Relaxed surfaces of AuIn6Hg3Ag18 (P63/m)

Miller indices refer to the conventional cell with roughly a = 15.8 Å, c = 4.8 Å. A slab's termination, or an adsorbate's site, needn't be the most stable one. Unless it was free, the lattice is the bulk crystal's, which may come from another functional.

A (0001) slab with S added as an adsorbate (72 Ag, 4 Au, 12 Hg, 24 In and 1 S atoms), relaxed in RPBE with the first 56 atoms held:
113
Lattice="16.2819 0 0 -8.141 14.1006 0 0 0 21.845" pbc="T T F"
Hg 12.042 2.349 5.369
Hg 4.154 2.497 5.369
Hg 8.227 9.254 5.369
In -1.133 3.359 5.652
In 5.799 11.44 5.652
In -4.666 13.402 5.652
In 2.245 7.437 5.754
In -2.823 8.438 5.754
In 0.578 12.326 5.754
Ag 1.792 4.429 5.853
Ag -0.597 6.422 5.905
Ag -5.201 10.334 5.853
Ag 2.878 10.372 5.905
Ag -2.28 11.407 5.905
Ag 3.409 13.438 5.853
Ag 6.378 0.307 5.965
Ag 14.57 0.314 5.957
Ag 1.128 1.326 5.957
Ag 9.24 1.308 5.991
Ag 6.99 3.383 6.016
Ag 9.857 4.363 6.016
Ag 4.654 5.445 5.991
Ag 12.827 5.37 5.965
Ag 7.575 6.355 6.016
Ag 10.53 7.348 5.991
Ag 5.218 8.423 5.965
Au 0 9.4 6.028
Ag 8.725 12.46 5.957
In 12.802 0.747 8.325
In 2.387 2.64 8.325
In 9.234 10.713 8.325
Ag 4.663 0.628 8.414
Ag -0.617 1.644 8.439
Ag 13.406 3.724 8.414
Hg -0.044 4.75 8.362
Au 8.141 4.7 8.447
Ag 2.898 5.69 8.427
Ag -2.357 6.78 8.393
Ag 0.599 7.756 8.448
Ag -4.662 8.746 8.427
Ag 3.448 8.669 8.393
Ag -1.724 9.704 8.448
Ag 6.354 9.748 8.414
Ag 1.124 10.741 8.448
Hg 4.05 11.688 8.362
Hg -4.006 11.764 8.362
Ag 7.025 12.744 8.439
Ag -1.091 12.752 8.393
Ag -6.408 13.813 8.439
Ag 1.764 13.765 8.427
In 7.529 1.702 8.451
Ag 10.439 2.643 8.453
Ag 5.21 3.738 8.453
In 11.043 5.669 8.451
In 5.851 6.729 8.451
Ag 8.773 7.719 8.453
Ag 6.394 0.319 10.895
Ag 14.587 0.283 10.935
Ag 1.106 1.351 10.934
Ag 9.231 1.356 10.899
Hg 4.096 2.407 10.922
Ag 7.012 3.37 10.877
Ag 1.804 4.365 10.917
Ag 9.857 4.416 10.864
Ag 4.7 5.42 10.917
Ag -0.615 6.383 10.885
Ag 7.545 6.351 10.871
In 2.29 7.386 10.888
Ag 10.492 7.355 10.911
In -2.894 8.424 10.884
Ag 5.231 8.409 10.899
Au 0.004 9.396 10.876
Hg 8.183 9.38 10.936
Ag -5.26 10.396 10.899
Ag 2.936 10.384 10.904
Ag -2.297 11.436 10.869
In 0.593 12.36 10.879
Ag 8.78 12.473 10.87
In -4.62 13.359 10.95
Ag 3.455 13.471 10.884
Hg 12.206 2.351 11.016
In -1.056 3.41 11.042
Ag 12.834 5.346 10.96
In 5.745 11.439 10.988
Ag 10.28 2.76 13.3
Au 8.084 4.738 13.307
Ag -2.331 6.803 13.341
Ag 0.576 7.852 13.317
Ag 3.486 8.604 13.341
Ag -4.664 8.732 13.346
Ag -1.73 9.758 13.311
Ag 1.164 10.762 13.335
Ag 7.131 12.608 13.317
Ag -1.122 12.769 13.337
Ag -6.308 13.688 13.348
Ag 1.638 13.824 13.336
Ag -0.345 1.538 13.441
Ag 5.266 3.689 13.41
Ag 3.005 5.674 13.357
Ag 8.722 7.694 13.415
In 12.692 0.198 13.525
Ag 4.722 0.65 13.46
In 7.519 1.763 13.543
In 10.903 5.756 13.52
Ag 6.415 9.621 13.474
In 2.406 2.66 13.617
Ag 13.157 3.964 13.568
In 5.881 6.655 13.55
In 9.344 10.667 13.671
Hg -3.899 11.742 13.908
Hg 0.077 5.05 14.102
Hg 4.004 11.363 14.145
S 13.914 1.966 14.856

A (0001) slab with S added as an adsorbate (72 Ag, 4 Au, 12 Hg, 24 In and 1 S atoms), relaxed in RPBE with the first 56 atoms held:
113
Lattice="16.2819 0 0 -8.141 14.1006 0 0 0 21.845" pbc="T T F"
Hg 12.042 2.349 5.369
Hg 4.154 2.497 5.369
Hg 8.227 9.254 5.369
In -1.133 3.359 5.652
In 5.799 11.44 5.652
In -4.666 13.402 5.652
In 2.245 7.437 5.754
In -2.823 8.438 5.754
In 0.578 12.326 5.754
Ag 1.792 4.429 5.853
Ag -0.597 6.422 5.905
Ag -5.201 10.334 5.853
Ag 2.878 10.372 5.905
Ag -2.28 11.407 5.905
Ag 3.409 13.438 5.853
Ag 6.378 0.307 5.965
Ag 14.57 0.314 5.957
Ag 1.128 1.326 5.957
Ag 9.24 1.308 5.991
Ag 6.99 3.383 6.016
Ag 9.857 4.363 6.016
Ag 4.654 5.445 5.991
Ag 12.827 5.37 5.965
Ag 7.575 6.355 6.016
Ag 10.53 7.348 5.991
Ag 5.218 8.423 5.965
Au 0 9.4 6.028
Ag 8.725 12.46 5.957
In 12.802 0.747 8.325
In 2.387 2.64 8.325
In 9.234 10.713 8.325
Ag 4.663 0.628 8.414
Ag -0.617 1.644 8.439
Ag 13.406 3.724 8.414
Hg -0.044 4.75 8.362
Au 8.141 4.7 8.447
Ag 2.898 5.69 8.427
Ag -2.357 6.78 8.393
Ag 0.599 7.756 8.448
Ag -4.662 8.746 8.427
Ag 3.448 8.669 8.393
Ag -1.724 9.704 8.448
Ag 6.354 9.748 8.414
Ag 1.124 10.741 8.448
Hg 4.05 11.688 8.362
Hg -4.006 11.764 8.362
Ag 7.025 12.744 8.439
Ag -1.091 12.752 8.393
Ag -6.408 13.813 8.439
Ag 1.764 13.765 8.427
In 7.529 1.702 8.451
Ag 10.439 2.643 8.453
Ag 5.21 3.738 8.453
In 11.043 5.669 8.451
In 5.851 6.729 8.451
Ag 8.773 7.719 8.453
Ag 14.546 0.261 10.876
Ag 1.128 1.335 10.912
Ag 9.263 1.352 10.906
Hg 12.178 2.349 10.921
Ag 6.987 3.368 10.914
Ag 1.811 4.37 10.935
Ag 9.859 4.397 10.864
Ag 12.808 5.383 10.88
Ag -0.621 6.381 10.901
Ag 7.556 6.353 10.858
Ag 10.49 7.342 10.92
In 2.282 7.395 10.859
In -2.894 8.445 10.878
Ag 5.223 8.426 10.885
Au -0.002 9.411 10.878
Hg 8.185 9.37 10.939
Ag -5.258 10.388 10.907
Ag 2.908 10.382 10.881
Ag -2.299 11.456 10.866
In 0.596 12.404 10.875
Ag 8.746 12.447 10.871
Ag 3.489 13.473 10.898
Ag 6.349 0.345 10.957
Hg 4.098 2.418 11.028
In -1.099 3.396 10.98
Ag 4.704 5.422 10.953
In 5.737 11.435 10.967
In -4.646 13.342 11.048
Au 8.19 4.719 13.285
Ag 2.921 5.796 13.326
Ag -2.417 6.788 13.33
Ag 0.588 7.813 13.314
Ag 3.475 8.717 13.333
Ag -1.711 9.744 13.311
Ag 1.161 10.765 13.312
Ag -1.086 12.768 13.333
Ag -6.567 13.722 13.329
Ag 1.783 13.783 13.345
Ag -0.746 1.536 13.358
Ag 10.476 2.741 13.375
Ag 13.358 3.784 13.443
Ag 8.721 7.695 13.396
Ag -4.697 8.715 13.357
Ag 6.918 12.698 13.372
In 7.656 1.762 13.515
Ag 5.388 3.863 13.536
In 10.971 5.703 13.527
In 5.907 6.721 13.487
Ag 6.356 9.684 13.468
Ag 4.748 0.491 13.567
In 12.729 0.72 13.644
In 1.861 2.807 13.58
In 9.255 10.729 13.683
Hg 4.01 11.628 13.93
Hg -3.941 11.653 13.911
Hg -0.174 5.023 14.061
S 3.917 2.403 14.978

A (0001) slab (72 Ag, 4 Au, 12 Hg and 24 In atoms), relaxed in RPBE with the first 56 atoms held:
112
Lattice="16.2819 0 0 -8.141 14.1006 0 0 0 21.845" pbc="T T F"
Hg 12.042 2.349 5.369
Hg 4.154 2.497 5.369
Hg 8.227 9.254 5.369
In -1.133 3.359 5.652
In 5.799 11.44 5.652
In -4.666 13.402 5.652
In 2.245 7.437 5.754
In -2.823 8.438 5.754
In 0.578 12.326 5.754
Ag 1.792 4.429 5.853
Ag -0.597 6.422 5.905
Ag -5.201 10.334 5.853
Ag 2.878 10.372 5.905
Ag -2.28 11.407 5.905
Ag 3.409 13.438 5.853
Ag 6.378 0.307 5.965
Ag 14.57 0.314 5.957
Ag 1.128 1.326 5.957
Ag 9.24 1.308 5.991
Ag 6.99 3.383 6.016
Ag 9.857 4.363 6.016
Ag 4.654 5.445 5.991
Ag 12.827 5.37 5.965
Ag 7.575 6.355 6.016
Ag 10.53 7.348 5.991
Ag 5.218 8.423 5.965
Au 0 9.4 6.028
Ag 8.725 12.46 5.957
In 12.802 0.747 8.325
In 2.387 2.64 8.325
In 9.234 10.713 8.325
Ag 4.663 0.628 8.414
Ag -0.617 1.644 8.439
Ag 13.406 3.724 8.414
Hg -0.044 4.75 8.362
Au 8.141 4.7 8.447
Ag 2.898 5.69 8.427
Ag -2.357 6.78 8.393
Ag 0.599 7.756 8.448
Ag -4.662 8.746 8.427
Ag 3.448 8.669 8.393
Ag -1.724 9.704 8.448
Ag 6.354 9.748 8.414
Ag 1.124 10.741 8.448
Hg 4.05 11.688 8.362
Hg -4.006 11.764 8.362
Ag 7.025 12.744 8.439
Ag -1.091 12.752 8.393
Ag -6.408 13.813 8.439
Ag 1.764 13.765 8.427
In 7.529 1.702 8.451
Ag 10.439 2.643 8.453
Ag 5.21 3.738 8.453
In 11.043 5.669 8.451
In 5.851 6.729 8.451
Ag 8.773 7.719 8.453
Ag 6.381 0.325 10.9
Ag 14.562 0.281 10.896
Ag 1.111 1.345 10.895
Ag 9.243 1.348 10.93
Hg 12.165 2.337 10.944
Hg 4.085 2.401 10.944
Ag 7.017 3.364 10.877
Ag 1.786 4.348 10.91
Ag 9.861 4.396 10.877
Ag 4.689 5.422 10.932
Ag 12.814 5.361 10.901
Ag 7.547 6.343 10.877
Ag -0.62 6.379 10.88
Ag 10.496 7.329 10.932
In 2.288 7.377 10.883
In -2.891 8.428 10.882
Ag 5.233 8.412 10.9
Au 0.001 9.401 10.894
Hg 8.181 9.363 10.944
Ag -5.264 10.379 10.91
Ag 2.927 10.369 10.882
Ag -2.303 11.449 10.879
In 0.607 12.391 10.882
Ag 8.758 12.462 10.892
Ag 3.482 13.469 10.911
In -1.086 3.393 10.993
In 5.745 11.455 10.986
In -4.652 13.348 10.981
Au 8.139 4.699 13.302
Ag -2.381 6.754 13.33
Ag 0.569 7.739 13.31
Ag 3.485 8.646 13.33
Ag -1.727 9.744 13.309
Ag 1.163 10.728 13.311
Ag -1.098 12.787 13.329
Ag -0.585 1.629 13.363
Ag 10.43 2.71 13.4
Ag 5.272 3.706 13.407
Ag 2.929 5.679 13.358
Ag 8.723 7.674 13.408
Ag -4.675 8.718 13.356
Ag 7.025 12.751 13.362
Ag -6.411 13.779 13.364
Ag 1.751 13.791 13.354
Ag 4.72 0.676 13.455
In 7.578 1.767 13.536
Ag 13.335 3.744 13.454
In 10.963 5.676 13.537
In 5.884 6.648 13.538
Ag 6.376 9.664 13.456
In 12.795 0.676 13.624
In 2.345 2.668 13.635
In 9.29 10.721 13.641
Hg -0.088 4.835 13.922
Hg 4.011 11.58 13.925
Hg -3.913 11.765 13.903
